Relaxed structures from a DFT study of HNMe2 adsorbed on Ru(0001), with a full layer of H in fcc hollows

They can include metastable forms and reference structures, such as a clean host or a free molecule. Learned potentials proposed many of the starting structures, and made any amorphous part.

A slab (C2H23NRu64), relaxed in r2SCAN+rVV10 with the first 32 atoms held:
90
Lattice="10.788 0 0 -5.394 9.3427 0 0 0 28" pbc="T T F"
Ru 0 1.557 5
Ru 2.697 1.557 5
Ru 5.394 1.557 5
Ru 8.091 1.557 5
Ru -1.349 3.893 5
Ru 1.349 3.893 5
Ru 4.045 3.893 5
Ru 6.743 3.893 5
Ru -2.697 6.229 5
Ru 0 6.229 5
Ru 2.697 6.229 5
Ru 5.394 6.229 5
Ru -4.045 8.564 5
Ru -1.349 8.564 5
Ru 1.349 8.564 5
Ru 4.045 8.564 5
Ru 1.349 0.779 7.126
Ru 4.045 0.779 7.126
Ru 6.743 0.779 7.126
Ru 9.44 0.779 7.126
Ru 0 3.114 7.126
Ru 2.697 3.114 7.126
Ru 5.394 3.114 7.126
Ru 8.091 3.114 7.126
Ru -1.349 5.45 7.126
Ru 1.349 5.45 7.126
Ru 4.045 5.45 7.126
Ru 6.743 5.45 7.126
Ru -2.697 7.786 7.126
Ru 0 7.786 7.126
Ru 2.697 7.786 7.126
Ru 5.394 7.786 7.126
Ru 0.003 1.553 9.226
Ru 2.704 1.555 9.226
Ru 5.4 1.554 9.233
Ru 8.094 1.554 9.235
Ru -1.346 3.891 9.232
Ru 1.355 3.892 9.226
Ru 4.052 3.889 9.23
Ru 6.748 3.889 9.237
Ru -2.692 6.227 9.237
Ru 0.005 6.228 9.234
Ru 2.702 6.226 9.234
Ru 5.397 6.227 9.241
Ru -4.039 8.562 9.232
Ru -1.342 8.56 9.233
Ru 1.353 8.562 9.236
Ru 4.05 8.561 9.235
Ru 1.356 0.79 11.308
Ru 4.043 0.779 11.338
Ru 6.749 0.772 11.342
Ru 9.463 0.782 11.344
Ru 0.024 3.102 11.305
Ru 2.685 3.103 11.313
Ru 5.405 3.115 11.338
Ru 8.098 3.116 11.339
Ru -1.347 5.444 11.337
Ru 1.359 5.431 11.341
Ru 4.056 5.444 11.34
Ru 6.75 5.446 11.341
Ru -2.69 7.777 11.339
Ru 0.008 7.784 11.342
Ru 2.705 7.781 11.341
Ru 5.404 7.778 11.34
H 0.026 0.024 12.383
H 2.693 0.018 12.372
H 5.397 -0.001 12.379
H -1.312 2.328 12.371
H 4.03 2.334 12.358
H 6.753 2.328 12.379
H 2.69 4.632 12.384
H -2.679 4.662 12.387
H 0.018 4.651 12.357
H 5.401 4.66 12.383
H -4.033 7.004 12.382
H -1.335 7.001 12.379
H 1.359 6.994 12.374
H 4.054 7.001 12.379
H 2.713 9.341 12.373
H 1.47 2.403 13.341
H 0.832 1.338 14.409
N 1.351 2.219 14.398
H 3.205 1.241 14.494
H -0.421 3.339 14.488
H 1.066 4.248 14.81
H 3.243 2.974 14.866
C 2.689 2.048 15.01
C 0.543 3.31 14.99
H 2.574 1.827 16.07
H 0.425 3.13 16.057

A slab (C2H23NRu64), relaxed in rev-vdW-DF2 with the first 32 atoms held:
90
Lattice="10.8452 0 0 -5.4226 9.3922 0 0 0 28.1484" pbc="T T F"
Ru 0 1.565 5.027
Ru 2.711 1.565 5.027
Ru 5.423 1.565 5.027
Ru 8.134 1.565 5.027
Ru -1.356 3.914 5.027
Ru 1.356 3.914 5.027
Ru 4.066 3.914 5.027
Ru 6.779 3.914 5.027
Ru -2.711 6.262 5.027
Ru 0 6.262 5.027
Ru 2.711 6.262 5.027
Ru 5.423 6.262 5.027
Ru -4.066 8.609 5.027
Ru -1.356 8.609 5.027
Ru 1.356 8.609 5.027
Ru 4.066 8.609 5.027
Ru 1.356 0.783 7.164
Ru 4.066 0.783 7.164
Ru 6.779 0.783 7.164
Ru 9.49 0.783 7.164
Ru 0 3.131 7.164
Ru 2.711 3.131 7.164
Ru 5.423 3.131 7.164
Ru 8.134 3.131 7.164
Ru -1.356 5.479 7.164
Ru 1.356 5.479 7.164
Ru 4.066 5.479 7.164
Ru 6.779 5.479 7.164
Ru -2.711 7.827 7.164
Ru 0 7.827 7.164
Ru 2.711 7.827 7.164
Ru 5.423 7.827 7.164
Ru 0.011 1.559 9.296
Ru 2.71 1.558 9.298
Ru 5.425 1.563 9.275
Ru 8.14 1.565 9.273
Ru -1.352 3.909 9.273
Ru 1.36 3.91 9.279
Ru 4.073 3.909 9.273
Ru 6.784 3.91 9.282
Ru -2.708 6.26 9.275
Ru 0.005 6.258 9.277
Ru 2.717 6.258 9.279
Ru 5.429 6.259 9.272
Ru -4.061 8.615 9.297
Ru -1.352 8.608 9.28
Ru 1.361 8.608 9.277
Ru 4.073 8.608 9.279
Ru 4.081 0.775 11.394
Ru 6.785 0.781 11.389
Ru 9.484 0.78 11.395
Ru 0 3.137 11.395
Ru 2.725 3.139 11.387
Ru 5.429 3.129 11.39
Ru 8.141 3.127 11.391
Ru -1.351 5.474 11.389
Ru 1.362 5.478 11.393
Ru 4.074 5.475 11.392
Ru 6.783 5.474 11.39
Ru -2.697 7.819 11.394
Ru 0.008 7.822 11.392
Ru 2.715 7.822 11.393
Ru 5.423 7.811 11.387
Ru 1.367 0.776 11.487
H 4.066 2.334 12.429
H 6.786 2.347 12.437
H 1.359 2.471 12.396
H -2.706 4.691 12.437
H 0.002 4.695 12.44
H 2.727 4.7 12.439
H 5.434 4.69 12.44
H -1.342 7.031 12.439
H 1.363 7.04 12.439
H 4.072 7.029 12.439
H -4.055 7.052 12.429
H -2.606 9.332 12.431
H 5.318 9.328 12.396
H 0.018 9.387 12.439
H 2.714 9.391 12.44
H -1.327 2.332 12.451
N 1.285 0.824 14.181
H 0.398 1.336 14.212
H 2.382 2.616 14.379
H 5.702 8.371 14.378
H 3.313 1.119 14.63
H -3.382 8.31 14.629
C 2.345 1.609 14.814
C -4.289 8.905 14.814
H 2.194 1.691 15.906
H -4.436 8.995 15.906

A slab (C2H23NRu64), relaxed in vdW-DF2 with the first 32 atoms held:
90
Lattice="11.1785 0 0 -5.5893 9.6809 0 0 0 29.0136" pbc="T T F"
Ru 0 1.613 5.181
Ru 2.795 1.613 5.181
Ru 5.589 1.613 5.181
Ru 8.384 1.613 5.181
Ru -1.398 4.034 5.181
Ru 1.398 4.034 5.181
Ru 4.191 4.034 5.181
Ru 6.987 4.034 5.181
Ru -2.795 6.455 5.181
Ru 0 6.455 5.181
Ru 2.795 6.455 5.181
Ru 5.589 6.455 5.181
Ru -4.191 8.874 5.181
Ru -1.398 8.874 5.181
Ru 1.398 8.874 5.181
Ru 4.191 8.874 5.181
Ru 1.398 0.807 7.384
Ru 4.191 0.807 7.384
Ru 6.987 0.807 7.384
Ru 9.782 0.807 7.384
Ru 0 3.227 7.384
Ru 2.795 3.227 7.384
Ru 5.589 3.227 7.384
Ru 8.384 3.227 7.384
Ru -1.398 5.647 7.384
Ru 1.398 5.647 7.384
Ru 4.191 5.647 7.384
Ru 6.987 5.647 7.384
Ru -2.795 8.068 7.384
Ru 0 8.068 7.384
Ru 2.795 8.068 7.384
Ru 5.589 8.068 7.384
Ru 0.01 1.608 9.578
Ru 2.795 1.606 9.58
Ru 5.593 1.612 9.561
Ru 8.39 1.612 9.559
Ru -1.393 4.029 9.559
Ru 1.402 4.03 9.565
Ru 4.199 4.03 9.559
Ru 6.992 4.031 9.569
Ru -2.791 6.452 9.561
Ru 0.005 6.45 9.563
Ru 2.801 6.451 9.564
Ru 5.596 6.45 9.558
Ru -4.186 8.878 9.58
Ru -1.393 8.872 9.566
Ru 1.403 8.872 9.563
Ru 4.198 8.872 9.565
Ru 4.203 0.801 11.745
Ru 6.992 0.805 11.741
Ru 9.777 0.805 11.746
Ru 0 3.232 11.746
Ru 2.807 3.233 11.74
Ru 5.593 3.224 11.743
Ru 8.392 3.222 11.743
Ru -1.393 5.643 11.741
Ru 1.403 5.646 11.744
Ru 4.199 5.643 11.744
Ru 6.991 5.646 11.743
Ru -2.784 8.061 11.745
Ru 0.007 8.064 11.743
Ru 2.799 8.063 11.744
Ru 5.59 8.054 11.74
Ru 1.406 0.802 11.806
H 1.4 2.516 12.735
H 5.508 9.631 12.735
H 8.385 0 12.77
H -1.374 2.407 12.781
H 4.186 2.408 12.767
H 6.992 2.421 12.766
H -2.793 4.836 12.766
H 0.001 4.84 12.77
H 2.806 4.844 12.769
H 5.598 4.836 12.768
H 4.195 7.25 12.769
H -4.184 7.273 12.767
H -1.388 7.251 12.769
H 1.403 7.258 12.768
H -2.716 9.636 12.759
H 0.013 9.678 12.769
N 1.314 0.855 14.804
H 0.433 1.364 14.84
H 2.406 2.652 14.981
H 5.891 8.692 14.981
H 3.351 1.175 15.224
H -3.536 8.611 15.224
C 2.39 1.655 15.423
C -4.432 9.203 15.423
H 2.266 1.748 16.511
H -4.574 9.265 16.511
